Relaxed point defects in ZrSnO4 (Cmmm)

Each is one defect in a periodic cell, named by the atoms that it adds and removes. Nearby atoms may have rearranged, and its site needn't be the most stable one. Unless it was free, the lattice is the bulk crystal's, which may come from another functional.

One O vacancy (O47Sn12Zr12, charge +1, atomic moments summing to 0.6 μB), loosely relaxed in r2SCAN:
71
Lattice="6.866 -6.7986 0 6.866 6.7986 0 0 -6.7986 9.6541" pbc="T T T"
O 6.94 -5.475 1.563
Sn 6.882 -3.395 1.602
O 3.4 -2.059 1.585
O 10.297 -2.05 1.614
O 6.853 -1.329 1.607
Sn 3.465 0.002 1.647
Sn 10.247 0.002 1.63
O 6.851 1.332 1.607
O 3.402 2.063 1.585
O 10.298 2.054 1.612
Sn 6.883 3.398 1.602
O 6.942 5.478 1.563
O 4.77 -6.798 3.185
Zr 6.893 -6.797 3.215
O 8.993 -6.796 3.245
O 1.326 -3.404 3.22
Zr 3.433 -3.396 3.218
O 5.547 -3.405 3.2
O 8.192 -3.394 3.22
Zr 10.299 -3.398 3.218
O 12.413 -3.389 3.2
O 4.765 0 3.226
Zr 6.873 0.002 3.22
O 8.97 0.003 3.237
O 6.862 -8.131 4.812
Sn 3.461 -6.797 4.806
O 6.86 -5.464 4.813
O 3.451 -4.733 4.819
O 10.316 -4.732 4.829
Sn 6.861 -3.398 4.824
Sn 13.727 -3.398 4.824
O 3.448 -2.063 4.83
O 10.314 -2.062 4.82
O 6.863 -1.332 4.835
Sn 3.46 0.001 4.843
O 6.86 1.335 4.836
O 4.765 -6.798 6.424
Zr 6.872 -6.798 6.427
O 8.969 -6.796 6.413
O 1.326 -3.393 6.429
Zr 3.434 -3.398 6.431
O 5.547 -3.387 6.448
O 8.193 -3.405 6.429
Zr 10.3 -3.397 6.43
O 12.413 -3.405 6.448
Zr 6.894 0.001 6.434
O 8.993 0.003 6.405
O 4.77 0.001 6.464
Sn 6.883 -10.194 8.046
O 10.296 -8.849 8.036
O 6.853 -8.128 8.042
Sn 3.464 -6.797 8.003
Sn 10.246 -6.796 8.019
O 6.85 -5.466 8.042
O 10.298 -4.744 8.035
Sn 6.883 -3.401 8.046
O 6.941 -12.273 8.085
O 3.399 -8.857 8.063
O 3.402 -4.736 8.063
O 6.942 -1.321 8.085
O 5.55 -10.229 9.651
O 8.2 -10.162 9.652
Zr 10.307 -10.175 9.652
O 4.723 -6.798 9.65
Zr 6.869 -6.797 9.651
O 8.963 -6.796 9.652
O 11.563 -6.797 9.651
Zr 13.528 -6.797 9.652
O 5.551 -3.363 9.651
O 8.2 -3.435 9.651
Zr 10.307 -3.418 9.651

One Zr vacancy (O48Sn12Zr11, charge -4), loosely relaxed in r2SCAN:
71
Lattice="6.866 -6.7986 0 6.866 6.7986 0 0 -6.7986 9.6541" pbc="T T T"
Zr 3.434 -3.397 0
O 5.527 -3.307 0.001
O 8.206 -3.309 0.001
O 2.178 0 -0.001
O 4.799 -0.002 0.001
Zr 6.867 0 0
O 8.936 0.004 0
O 11.556 0.002 0.001
O 5.529 3.313 0
O 8.208 3.31 -0.001
Zr 3.434 3.401 0
Sn 6.867 -3.373 1.61
O 3.433 -2.078 1.62
O 10.299 -2.078 1.62
O 6.869 -1.321 1.631
Sn 3.386 0.001 1.577
Sn 10.347 0.002 1.579
O 6.866 1.323 1.63
O 3.435 2.08 1.619
O 10.301 2.082 1.62
Sn 6.868 3.374 1.608
O 6.865 -5.319 1.757
O 6.869 5.32 1.755
Zr 6.867 -6.797 2.983
O 4.739 -6.798 3.234
O 8.995 -6.798 3.233
O 1.346 -3.478 3.245
O 12.389 -3.477 3.245
Zr 3.434 -3.398 3.218
Zr 10.3 -3.398 3.217
O 5.522 -3.318 3.246
O 8.212 -3.322 3.246
O 4.748 0 3.2
O 8.987 0.003 3.201
Zr 6.866 0.002 3.305
O 6.867 -8.138 4.806
Sn 3.434 -6.798 4.827
O 6.865 -5.458 4.808
O 3.435 -4.737 4.827
O 10.301 -4.737 4.826
Sn 0.001 -3.398 4.827
Sn 6.867 -3.398 4.827
O 3.434 -2.059 4.828
O 10.3 -2.059 4.827
O 6.869 -1.339 4.847
Sn 3.434 0.001 4.827
O 6.867 1.342 4.848
Zr 6.868 -6.798 6.35
O 5.523 -3.475 6.409
O 8.212 -3.479 6.408
Zr 3.434 -3.398 6.438
Zr 10.3 -3.399 6.437
O 1.346 -3.32 6.409
O 12.389 -3.32 6.41
O 4.74 0.002 6.421
O 8.996 0.002 6.421
O 4.748 -6.799 6.454
O 8.987 -6.796 6.454
Zr 6.868 0.003 6.671
O 6.868 -12.117 7.901
O 6.871 -1.478 7.896
Sn 6.867 -10.17 8.047
O 3.434 -8.878 8.034
O 10.3 -8.876 8.035
O 6.869 -8.12 8.024
O 6.865 -5.476 8.024
O 3.436 -4.718 8.035
O 10.301 -4.717 8.035
Sn 6.868 -3.424 8.045
Sn 3.388 -6.798 8.077
Sn 10.349 -6.797 8.077

One Zr vacancy (O48Sn12Zr11, charge -3, atomic moments summing to 0.8 μB), loosely relaxed in r2SCAN:
71
Lattice="6.866 -6.7986 0 6.866 6.7986 0 0 -6.7986 9.6541" pbc="T T T"
Zr 3.435 -3.399 0
O 5.529 -3.314 0.002
O 8.205 -3.316 0
O 4.78 -0.001 0.001
Zr 6.867 0.001 0
O 8.953 0.003 -0.001
O 11.585 0.004 0.002
O 5.53 3.321 0.001
Zr 3.435 3.402 0
Sn 6.868 -3.364 1.607
O 3.418 -2.07 1.612
O 10.314 -2.07 1.613
O 6.87 -1.317 1.627
Sn 3.403 0.001 1.595
Sn 10.329 0.002 1.594
O 6.867 1.319 1.626
O 3.42 2.072 1.611
O 10.314 2.074 1.613
Sn 6.869 3.366 1.607
O 6.863 -5.323 1.753
O 6.868 5.325 1.752
Zr 6.867 -6.798 3.005
O 4.738 -6.798 3.229
O 8.994 -6.798 3.23
O 1.343 -3.469 3.239
O 12.391 -3.471 3.238
Zr 3.434 -3.397 3.219
Zr 10.301 -3.398 3.217
O 5.524 -3.324 3.239
O 8.209 -3.329 3.239
O 4.751 0 3.208
O 8.985 0.002 3.207
Zr 6.867 0.002 3.303
O 6.866 -8.138 4.806
Sn 3.435 -6.798 4.827
O 6.865 -5.457 4.806
O 3.435 -4.734 4.827
O 10.301 -4.735 4.826
Sn 0.001 -3.398 4.827
Sn 6.867 -3.398 4.827
O 3.434 -2.062 4.829
O 10.301 -2.062 4.827
O 6.87 -1.339 4.848
Sn 3.434 0.001 4.827
O 6.868 1.342 4.849
O 4.75 -6.798 6.446
Zr 6.869 -6.798 6.351
O 8.985 -6.796 6.447
O 5.526 -3.466 6.416
O 8.211 -3.473 6.415
Zr 3.434 -3.399 6.437
Zr 10.3 -3.399 6.435
O 1.344 -3.325 6.416
O 12.392 -3.329 6.417
O 4.74 0.002 6.425
O 8.996 0.002 6.424
Zr 6.867 0.002 6.649
O 6.87 -12.122 7.905
O 6.873 -1.472 7.902
Sn 6.867 -10.162 8.049
O 3.42 -8.87 8.042
O 10.315 -8.868 8.042
O 6.867 -8.115 8.028
O 6.864 -5.479 8.028
O 3.42 -4.727 8.043
O 10.315 -4.725 8.042
Sn 6.867 -3.432 8.048
Sn 3.406 -6.798 8.059
Sn 10.332 -6.797 8.061
O 2.145 -6.801 9.652
O 8.206 -3.483 9.653

One Sn vacancy (O48Sn11Zr12, charge -4), loosely relaxed in r2SCAN:
71
Lattice="6.866 -6.7986 0 6.866 6.7986 0 0 -6.7986 9.6541" pbc="T T T"
Zr 3.435 -3.318 0.046
Zr 0.081 0.001 0.003
Zr 6.79 -0.001 0.005
Zr 3.433 3.317 0.042
O 6.837 -5.447 1.609
Sn 6.867 -3.399 1.609
O 3.44 -2.158 1.609
O 10.298 -2.046 1.609
O 6.898 -1.353 1.609
Sn 10.3 -0.001 1.609
O 6.891 1.352 1.609
O 10.303 2.043 1.609
O 3.434 2.16 1.609
Sn 6.868 3.399 1.609
O 6.844 5.448 1.609
O 4.762 -6.801 3.223
Zr 6.947 -6.798 3.215
Zr 10.3 -3.48 3.177
O 1.316 -3.376 3.223
O 5.555 -3.375 3.223
O 8.18 -3.425 3.223
O 12.42 -3.422 3.222
Zr 3.435 -3.318 3.172
Zr 6.79 0 3.211
O 8.974 0.002 3.224
O 8.84 -6.795 3.471
O 4.895 -0.002 3.473
O 3.437 -4.731 4.829
Sn 0.002 -3.399 4.829
Sn 6.869 -3.399 4.831
O 10.299 -2.065 4.831
Sn 3.432 0.001 4.801
Sn 10.301 0.001 4.812
O 6.797 -8.155 4.857
O 6.793 -5.442 4.858
O 10.301 -4.719 4.853
O 3.434 -2.08 4.853
O 6.939 -1.356 4.856
O 6.937 1.356 4.857
O 4.758 -6.8 6.424
Zr 6.868 -6.799 6.435
O 8.977 -6.796 6.45
O 1.323 -3.401 6.435
Zr 3.435 -3.399 6.437
O 5.546 -3.398 6.436
O 8.189 -3.401 6.437
Zr 10.301 -3.4 6.436
O 12.412 -3.398 6.436
O 4.757 -0.002 6.448
Zr 6.868 -0.001 6.436
O 8.977 0.002 6.422
O 6.794 -12.24 8.014
Sn 6.868 -10.198 8.041
O 3.433 -8.879 8.019
O 10.299 -8.864 8.041
O 6.941 -8.155 8.015
O 6.936 -5.443 8.016
O 3.436 -4.72 8.018
O 10.303 -4.732 8.042
Sn 6.868 -3.4 8.043
O 6.798 -1.357 8.015
Sn 3.432 -6.799 8.069
Sn 10.301 -6.799 8.06
O 1.974 -6.795 9.401
O 4.894 -6.804 9.399
O 5.555 -10.172 9.648
O 8.18 -10.224 9.649
O 8.974 -6.797 9.648
O 11.628 -6.801 9.649
O 5.554 -3.423 9.65
O 8.182 -3.376 9.65

One interstitial O atom (O49Sn12Zr12, charge -2), loosely relaxed in r2SCAN:
73
Lattice="6.866 -6.7986 0 6.866 6.7986 0 0 -6.7986 9.6541" pbc="T T T"
Zr 3.452 -3.388 0.014
O 5.544 -3.383 0.031
O 11.626 -0.034 0.047
Zr 6.873 0.155 0.002
O 5.568 3.415 0.026
O 4.749 0.125 0.056
O 6.905 -5.429 1.578
Sn 6.905 -3.373 1.589
O 3.408 -2.046 1.616
O 10.282 -2.041 1.61
O 6.901 -1.317 1.556
Sn 3.403 0.022 1.62
Sn 10.277 0.023 1.621
O 3.414 2.091 1.622
O 10.289 2.087 1.633
O 6.893 1.37 1.683
Sn 6.903 3.427 1.653
O 6.908 5.482 1.658
O 4.76 -6.723 3.191
Zr 6.88 -6.678 3.244
Zr 3.477 -3.368 3.246
O 5.57 -3.358 3.212
O 8.185 -3.37 3.249
Zr 10.323 -3.371 3.228
O 12.412 -3.36 3.211
O 4.746 -0.088 3.184
Zr 6.87 -0.097 3.235
O 8.995 -6.745 3.259
O 1.36 -3.391 3.272
O 8.994 0.004 3.262
O 6.593 1.32 4.645
O 6.721 -8.113 4.676
Sn 3.518 -6.775 4.849
O 3.489 -4.706 4.829
O 10.351 -4.699 4.824
O 10.35 -2.048 4.827
Sn 3.522 0.033 4.846
O 6.895 -5.471 4.896
Sn 0.037 -3.401 4.873
Sn 6.822 -3.382 4.888
O 3.416 -2.043 4.851
O 6.912 -1.289 4.902
O 1.217 -4.527 6.316
O 4.836 -6.824 6.447
O 9.065 -6.626 6.444
Zr 3.07 -3.385 6.446
O 5.468 -3.373 6.447
O 8.204 -3.375 6.447
Zr 10.288 -3.373 6.447
O 12.414 -3.376 6.449
Zr 7.021 0.312 6.424
O 8.057 -9.054 6.546
Zr 7.014 -7.057 6.462
O 9.069 -0.144 6.452
O 4.835 0.068 6.451
Sn 6.89 -10.142 8.029
Sn 10.383 -6.776 8.046
O 6.908 -5.456 7.989
O 3.423 -4.712 8.047
Sn 6.82 -3.364 8.006
O 6.898 -1.275 7.997
O 3.488 -8.853 8.076
O 10.332 -8.847 8.06
Sn 3.521 -6.787 8.051
O 10.349 -4.705 8.063
O 6.726 -12.222 8.212
O 6.619 -8.068 8.248
O 8.224 -10.163 9.621
O 2.13 -6.802 9.636
O 8.996 -6.746 9.635
Zr 3.476 -3.382 9.648
O 8.183 -3.385 9.646
Zr 6.88 -0.065 9.645

One interstitial Zr atom (O48Sn12Zr13, charge +4), loosely relaxed in r2SCAN:
73
Lattice="6.866 -6.7986 0 6.866 6.7986 0 0 -6.7986 9.6541" pbc="T T T"
Zr 10.257 -3.334 0.024
Zr 6.906 -0.068 0.025
O 2.112 -0.032 0.039
O 8.186 3.432 0.041
Zr 3.393 -3.347 0.051
O 5.498 -3.333 0.056
Zr 0.04 -0.053 0.051
O 11.666 -0.063 0.058
Sn 6.837 -3.431 1.633
O 3.397 -2.033 1.636
O 10.262 -2.035 1.601
O 6.902 -1.365 1.603
Sn 3.462 0.032 1.601
Sn 10.327 0.031 1.634
O 6.866 1.303 1.582
O 3.43 2.096 1.582
Sn 6.837 3.367 1.603
O 6.903 5.432 1.636
O 6.87 -5.495 1.651
O 10.296 2.096 1.652
Zr 6.909 -6.865 3.212
O 8.188 -3.368 3.194
Zr 3.39 -3.33 3.213
Zr 10.262 -3.35 3.189
O 12.366 -3.336 3.181
O 4.797 -0.064 3.182
Zr 6.902 -0.047 3.189
O 8.976 -0.03 3.196
O 4.792 -6.892 3.255
O 9.033 -6.811 3.267
O 1.266 -3.388 3.268
O 5.506 -3.307 3.255
O 6.865 -5.384 4.689
O 3.435 -4.814 4.691
O 10.395 -4.685 4.793
Sn 6.91 -3.329 4.783
Sn 10.255 -0.07 4.784
Sn 3.575 0.112 4.773
O 6.771 1.288 4.794
Sn 6.722 3.291 4.772
O 10.286 -2.075 4.873
O 6.876 -1.324 4.873
O 7.05 -8.085 5.054
O 3.249 -2.112 5.056
O 4.668 -6.543 6.444
O 8.981 -6.519 6.442
Zr 6.635 -6.246 6.449
Zr 3.662 -3.945 6.447
O 1.315 -3.676 6.446
O 5.632 -3.661 6.444
O 8.174 -3.476 6.444
Zr 10.258 -3.429 6.444
O 12.413 -3.381 6.446
O 4.75 -0.016 6.446
Zr 6.906 0.031 6.445
O 8.99 0.076 6.444
Zr 8.581 -8.496 6.457
O 10.121 -8.919 7.832
O 7.042 -8.074 7.831
O 3.418 -8.873 8.016
O 6.878 -1.324 8.015
O 6.768 -12.313 8.099
Sn 6.714 -10.315 8.12
Sn 3.389 -6.869 8.104
Sn 10.45 -6.68 8.121
O 10.393 -4.682 8.098
Sn 6.909 -3.328 8.106
O 6.865 -5.38 8.203
O 3.433 -4.816 8.199
O 8.13 -10.179 9.617
O 4.793 -6.892 9.634
O 9.034 -6.816 9.618
O 5.505 -3.304 9.635

One interstitial Sn atom (O48Sn13Zr12, charge +4), loosely relaxed in r2SCAN:
73
Lattice="6.866 -6.7986 0 6.866 6.7986 0 0 -6.7986 9.6541" pbc="T T T"
Zr 3.392 -3.36 0.045
Zr 10.245 -3.342 0.029
Zr 6.917 -0.06 0.03
Zr 0.041 -0.038 0.044
O 2.115 -0.016 0.041
O 8.182 3.417 0.042
O 5.496 -3.346 0.057
O 11.667 -0.05 0.058
Sn 6.828 -3.427 1.638
O 3.397 -2.036 1.629
O 10.264 -2.038 1.602
O 6.899 -1.363 1.603
Sn 3.469 0.025 1.601
Sn 10.335 0.026 1.639
O 6.867 1.306 1.583
O 3.432 2.092 1.583
Sn 6.829 3.374 1.602
O 6.903 5.436 1.628
O 6.869 -5.494 1.661
O 10.295 2.094 1.661
Zr 6.918 -6.864 3.206
O 8.184 -3.375 3.196
Zr 10.259 -3.354 3.194
Zr 3.382 -3.332 3.204
O 12.364 -3.339 3.185
O 4.8 -0.061 3.185
Zr 6.905 -0.045 3.193
O 8.98 -0.025 3.197
O 4.798 -6.893 3.263
O 9.034 -6.817 3.267
O 1.265 -3.38 3.269
O 5.5 -3.306 3.264
O 6.861 -5.395 4.704
O 3.438 -4.802 4.705
O 10.373 -4.691 4.8
Sn 13.586 -3.502 4.777
Sn 6.91 -3.336 4.787
Sn 10.255 -0.064 4.787
Sn 3.577 0.104 4.777
O 6.792 1.293 4.8
O 10.279 -2.074 4.869
O 6.883 -1.326 4.87
O 7.058 -8.107 5.069
O 3.24 -2.088 5.07
O 4.671 -6.573 6.445
O 8.989 -6.563 6.446
Zr 6.63 -6.294 6.442
Zr 3.668 -3.898 6.442
O 1.308 -3.631 6.447
O 5.628 -3.628 6.445
O 8.175 -3.477 6.446
Zr 10.264 -3.419 6.448
O 12.404 -3.391 6.446
O 4.76 -0.006 6.445
Zr 6.9 0.022 6.448
O 8.989 0.077 6.445
Sn 8.581 -8.495 6.454
O 10.105 -8.875 7.834
O 7.057 -8.119 7.834
O 3.415 -8.871 8.026
O 6.882 -1.325 8.026
O 6.79 -12.302 8.09
Sn 6.717 -10.298 8.118
Sn 3.39 -6.861 8.103
Sn 10.447 -6.696 8.118
O 10.374 -4.692 8.09
Sn 6.908 -3.335 8.104
O 6.863 -5.396 8.183
O 3.435 -4.8 8.18
O 8.13 -10.19 9.629
O 4.798 -6.885 9.629
O 9.034 -6.806 9.629
O 5.501 -3.311 9.631

One interstitial Sn atom (O48Sn13Zr12, charge +2), loosely relaxed in r2SCAN:
73
Lattice="6.866 -6.7986 0 6.866 6.7986 0 0 -6.7986 9.6541" pbc="T T T"
Zr 3.409 -3.384 0.034
Zr 10.249 -3.373 0.024
O 2.108 -0.035 0.031
Zr 6.862 0.037 0.042
O 11.648 -0.046 0.04
Zr 6.895 -6.797 0.1
O 5.506 -3.458 0.112
O 8.212 3.532 0.054
O 8.203 -3.493 0.189
O 10.289 -2.058 1.613
O 3.476 -2.042 1.591
O 6.861 -1.352 1.558
Sn 3.452 0.017 1.616
Sn 10.315 0.005 1.632
O 6.852 1.347 1.649
O 3.473 2.069 1.613
O 10.282 2.072 1.636
Sn 6.827 3.393 1.578
O 6.871 5.447 1.629
O 6.866 -5.524 1.724
Sn 6.844 -3.444 1.691
O 4.79 -6.941 3.244
O 9.011 -6.907 3.245
Zr 10.285 -3.389 3.206
O 1.296 -3.341 3.164
Zr 3.393 -3.302 3.211
O 8.213 -3.305 3.223
O 12.378 -3.333 3.179
O 4.772 -0.059 3.214
Zr 6.868 -0.097 3.191
O 8.967 -0.057 3.203
Zr 6.898 -6.943 3.296
O 5.536 -3.278 3.263
O 6.926 -5.383 4.647
O 3.584 -4.83 4.601
O 6.807 1.271 4.735
Sn 6.797 3.292 4.719
O 10.266 -4.773 4.791
Sn 6.937 -3.327 4.795
Sn 10.273 -0.071 4.782
Sn 3.495 -0.022 4.814
O 10.314 -2.091 4.879
O 6.859 -1.324 4.91
O 3.445 -2.111 4.996
O 7.027 -8.152 5.092
O 1.565 -3.699 5.955
Zr 3.62 -3.839 6.338
O 12.41 -3.561 6.339
O 4.663 -6.475 6.429
O 5.682 -3.741 6.442
O 8.204 -3.489 6.444
Zr 10.349 -3.467 6.429
O 8.985 0.045 6.423
Zr 6.883 0.102 6.425
O 8.933 -6.759 6.478
Zr 6.628 -6.037 6.526
O 4.748 0.028 6.455
Sn 8.212 -8.636 6.819
O 6.7 -7.616 7.845
O 10.096 -8.899 7.855
O 3.487 -8.874 8.006
O 6.857 -1.259 8.009
O 6.836 -12.318 8.11
Sn 3.398 -6.843 8.084
Sn 10.406 -6.75 8.099
O 3.369 -4.768 8.121
O 10.328 -4.731 8.087
Sn 6.94 -3.221 8.105
Sn 6.762 -10.331 8.201
O 6.94 -5.203 8.297
O 9.001 -6.859 9.624
O 5.506 -3.268 9.631
O 4.753 -6.789 9.653

O in place of one Zr atom (O49Sn12Zr11, charge -2, atomic moments summing to 1.8 μB), loosely relaxed in r2SCAN:
72
Lattice="6.866 -6.7986 0 6.866 6.7986 0 0 -6.7986 9.6541" pbc="T T T"
O 5.51 -3.325 -0.001
O 4.627 -0.004 0.001
O 11.567 0.007 0
O 5.513 3.329 0
Zr 10.291 3.376 0
Sn 6.848 -3.369 1.609
O 10.283 -2.092 1.615
O 3.386 -2.035 1.603
O 6.807 -1.316 1.62
Sn 10.347 0.001 1.559
O 6.804 1.312 1.62
O 3.386 2.026 1.6
O 10.283 2.091 1.62
Sn 6.85 3.359 1.608
O 6.896 -5.338 1.747
Sn 3.514 -0.004 1.724
O 6.908 5.336 1.745
Zr 6.861 -6.787 3.02
O 4.74 -6.8 3.202
O 9.018 -6.8 3.244
O 1.323 -3.486 3.236
O 12.373 -3.458 3.232
Zr 3.409 -3.396 3.226
Zr 10.274 -3.403 3.221
O 5.505 -3.334 3.237
O 8.189 -3.316 3.236
O 8.995 0.001 3.167
O 4.789 -0.004 3.296
Zr 6.909 -0.003 3.314
O 6.883 -8.14 4.806
O 6.879 -5.453 4.807
O 3.422 -4.74 4.816
O 10.284 -4.739 4.835
Sn 6.848 -3.396 4.829
Sn 13.715 -3.396 4.825
O 3.418 -2.062 4.841
O 10.279 -2.063 4.814
O 6.884 -1.34 4.848
Sn 10.3 -0.002 4.78
O 6.878 1.345 4.845
Sn 10.3 -6.8 4.873
Zr 6.909 -6.801 6.336
O 4.789 -6.806 6.357
O 5.508 -3.45 6.424
O 8.188 -3.481 6.421
Zr 3.407 -3.405 6.43
Zr 10.275 -3.398 6.429
O 1.324 -3.313 6.416
O 12.37 -3.333 6.416
O 9.018 -0.002 6.41
O 8.996 -6.797 6.486
O 4.742 0.001 6.451
Zr 6.861 0.016 6.627
O 6.898 -12.135 7.904
Sn 3.515 -6.804 7.93
O 6.901 -1.459 7.911
Sn 6.848 -10.162 8.045
O 10.284 -8.892 8.036
O 6.806 -8.114 8.033
O 6.802 -5.487 8.033
O 10.282 -4.709 8.035
Sn 6.85 -3.436 8.046
O 3.389 -8.834 8.05
Sn 10.348 -6.799 8.094
O 3.385 -4.773 8.053
O 0.716 -6.906 9.634
O 2.012 -6.84 9.649
Zr 10.287 -10.181 9.653
O 8.184 -10.121 9.653
Zr 6.86 -6.801 9.653
O 8.9 -6.796 9.653
O 8.186 -3.481 9.653

O in place of one Zr atom (O49Sn12Zr11, charge -4), loosely relaxed in r2SCAN:
72
Lattice="6.866 -6.7986 0 6.866 6.7986 0 0 -6.7986 9.6541" pbc="T T T"
Zr 3.41 -3.362 0.007
Zr 10.289 -3.382 0.001
O 5.511 -3.242 0.027
O 2.237 -0.19 0.019
O 11.561 -0.089 0.013
O 4.825 -0.009 0.007
Zr 6.887 0.008 0.031
O 5.514 3.305 0.022
O 8.191 3.312 0.004
Sn 6.855 -3.368 1.621
O 10.274 -2.102 1.642
Sn 3.425 -0.027 1.593
Sn 10.349 -0.017 1.582
O 3.411 2.052 1.595
O 10.311 2.063 1.6
Sn 6.86 3.372 1.622
O 3.448 -2.106 1.67
O 6.887 -1.318 1.656
O 6.871 1.323 1.652
O 6.84 -5.316 1.754
O 6.88 5.314 1.764
Zr 6.883 -6.795 2.978
O 4.75 -6.824 3.235
O 9.008 -6.801 3.232
O 12.379 -3.486 3.25
Zr 3.429 -3.447 3.227
Zr 10.285 -3.446 3.218
O 4.763 -0.024 3.218
O 8.995 0.002 3.203
O 1.337 -3.504 3.26
O 5.517 -3.315 3.268
O 8.201 -3.345 3.251
Zr 6.882 -0.002 3.333
O 6.911 -8.142 4.817
O 6.871 -5.461 4.791
O 3.423 -4.777 4.836
O 10.315 -4.771 4.832
Sn 6.865 -3.398 4.841
Sn 13.722 -3.401 4.835
O 3.385 -2.107 4.848
O 10.278 -2.097 4.814
Sn 3.433 -0.042 4.835
Sn 10.315 -0.043 4.825
O 6.902 -1.341 4.877
O 6.859 1.335 4.882
Zr 6.88 -6.777 6.341
O 4.765 -6.809 6.449
O 5.501 -3.539 6.399
O 8.202 -3.511 6.421
Zr 10.286 -3.431 6.437
O 12.369 -3.23 6.387
O 4.737 -0.06 6.405
O 9.022 -0.042 6.41
O 8.99 -6.79 6.463
Zr 3.428 -3.452 6.452
O 1.301 -3.435 6.472
Zr 6.904 -0.006 6.704
O 13.084 -5.198 7.839
O 6.769 -1.543 7.832
O 3.454 -8.896 8.009
O 10.272 -8.898 8.017
O 6.883 -8.081 8.023
O 6.862 -5.486 8.041
Sn 6.831 -10.091 8.063
Sn 3.408 -6.815 8.075
Sn 10.375 -6.807 8.074
O 3.457 -4.746 8.071
O 10.294 -4.724 8.061
Sn 6.841 -3.464 8.054
O 0.643 -5.789 8.417
O 8.178 -10.095 9.641
O 8.948 -6.803 9.652

O in place of one Zr atom (O49Sn12Zr11, charge -6), loosely relaxed in r2SCAN:
72
Lattice="6.866 -6.7986 0 6.866 6.7986 0 0 -6.7986 9.6541" pbc="T T T"
O 8.186 -3.3 0.011
O 2.194 0.031 0.025
O 8.951 0.002 0.002
O 3.677 -2.058 1.48
O 13.033 -1.367 1.53
O 6.779 1.396 1.457
Sn 6.786 -3.374 1.627
O 10.291 -2.055 1.568
O 6.859 -1.273 1.633
Sn 3.48 0.007 1.555
Sn 10.491 0.012 1.556
O 3.482 2.115 1.564
O 10.221 2.115 1.619
Sn 6.865 3.543 1.589
O 6.88 -5.345 1.781
O 1.421 -2.084 2.614
Zr 6.984 -6.978 2.854
Zr 3.058 -3.273 3.128
O 9.045 -0.041 3.148
O 4.793 -6.714 3.245
O 9.087 -6.542 3.202
O 12.363 -3.452 3.222
Zr 10.26 -3.388 3.168
O 5.422 -3.294 3.211
O 8.19 -3.309 3.212
O 4.819 0.082 3.166
Zr 6.995 0.322 3.266
O 8.011 2.485 3.382
Sn 6.788 -3.327 4.748
O 6.822 -8.159 4.781
Sn 3.465 -6.721 4.781
O 6.854 -5.424 4.781
O 3.402 -4.66 4.795
O 10.353 -4.662 4.836
Sn 13.655 -3.436 4.832
O 3.378 -1.992 4.773
O 10.316 -2.005 4.761
O 6.892 -1.248 4.768
Sn 3.503 0.077 4.784
O 6.556 1.311 4.998
Zr 6.86 -6.747 6.274
O 8.179 -3.406 6.332
O 4.733 -6.755 6.436
O 8.974 -6.762 6.374
O 5.502 -3.429 6.381
O 1.329 -3.31 6.358
Zr 3.43 -3.34 6.366
Zr 10.257 -3.285 6.397
O 12.358 -3.274 6.438
O 4.706 -0.052 6.438
O 8.992 0.007 6.375
Zr 6.843 -0.029 6.642
O 6.93 -12.119 7.855
O 10.21 -4.671 7.929
O 6.862 -1.49 7.898
Sn 6.898 -10.169 8.023
O 3.419 -8.834 8.039
O 10.256 -8.835 8.014
O 6.89 -8.116 7.972
Sn 10.261 -6.754 8.028
O 6.913 -5.472 7.973
O 3.381 -4.682 7.966
Sn 6.876 -3.438 8.012
Sn 3.358 -6.76 8.056
O 11.531 -6.543 9.538
O 5.545 -10.159 9.592
Zr 6.882 -6.844 9.644
O 4.809 -6.744 9.561
O 5.504 -3.49 9.565
Zr 3.434 -3.384 9.613
O 8.209 -3.408 9.627
Zr 10.331 -3.444 9.622

O in place of one Zr atom (O49Sn12Zr11, charge -1, atomic moments summing to 0.9 μB), loosely relaxed in r2SCAN:
72
Lattice="6.866 -6.7986 0 6.866 6.7986 0 0 -6.7986 9.6541" pbc="T T T"
Zr 10.281 -3.4 -0.001
O 5.508 -3.341 -0.001
O 8.182 -3.33 0
O 4.621 -0.001 0.001
Zr 6.868 0.005 -0.001
O 8.937 0.002 0.002
O 11.605 0.002 0.009
O 8.184 3.322 0.002
Zr 10.282 3.392 -0.001
Sn 6.839 -3.354 1.601
O 10.301 -2.081 1.604
O 3.381 -2.031 1.604
O 6.807 -1.31 1.614
Sn 10.326 -0.002 1.594
O 6.806 1.311 1.617
O 3.383 2.024 1.602
O 10.3 2.077 1.605
Sn 6.842 3.356 1.605
O 6.899 -5.337 1.75
Sn 3.526 -0.004 1.733
O 6.894 5.335 1.755
Zr 6.861 -6.809 3.057
O 4.746 -6.801 3.207
O 9.012 -6.801 3.242
O 1.32 -3.475 3.227
O 12.372 -3.458 3.232
Zr 3.409 -3.405 3.223
Zr 10.278 -3.4 3.223
O 5.506 -3.344 3.229
O 8.182 -3.341 3.219
O 8.986 0.003 3.179
O 4.788 -0.002 3.305
Zr 6.903 -0.002 3.304
O 6.881 -8.137 4.807
O 6.874 -5.457 4.818
O 3.423 -4.734 4.824
O 10.284 -4.737 4.833
Sn 6.848 -3.401 4.827
Sn 13.715 -3.398 4.828
O 3.417 -2.066 4.832
O 10.277 -2.067 4.816
O 6.884 -1.345 4.838
Sn 10.297 -0.002 4.78
O 6.879 1.343 4.845
Sn 10.298 -6.801 4.879
O 4.791 -6.806 6.351
Zr 6.905 -6.799 6.353
O 8.188 -3.477 6.425
Zr 3.409 -3.395 6.434
O 5.509 -3.438 6.428
Zr 10.277 -3.401 6.432
O 1.323 -3.315 6.424
O 12.372 -3.337 6.42
O 9.016 -0.001 6.412
O 8.988 -6.8 6.478
O 4.75 -0.007 6.453
Zr 6.863 0.013 6.6
O 6.897 -12.133 7.897
Sn 3.53 -6.803 7.921
O 6.924 -1.452 7.921
Sn 6.845 -10.158 8.047
O 3.387 -8.833 8.05
O 6.808 -8.109 8.045
O 6.806 -5.486 8.041
O 10.301 -4.722 8.049
Sn 6.848 -3.434 8.047
O 10.305 -8.876 8.056
Sn 10.331 -6.798 8.066
O 3.382 -4.772 8.05
O 0.697 -6.879 9.573
O 1.963 -6.844 9.626
O 5.51 -3.461 9.653
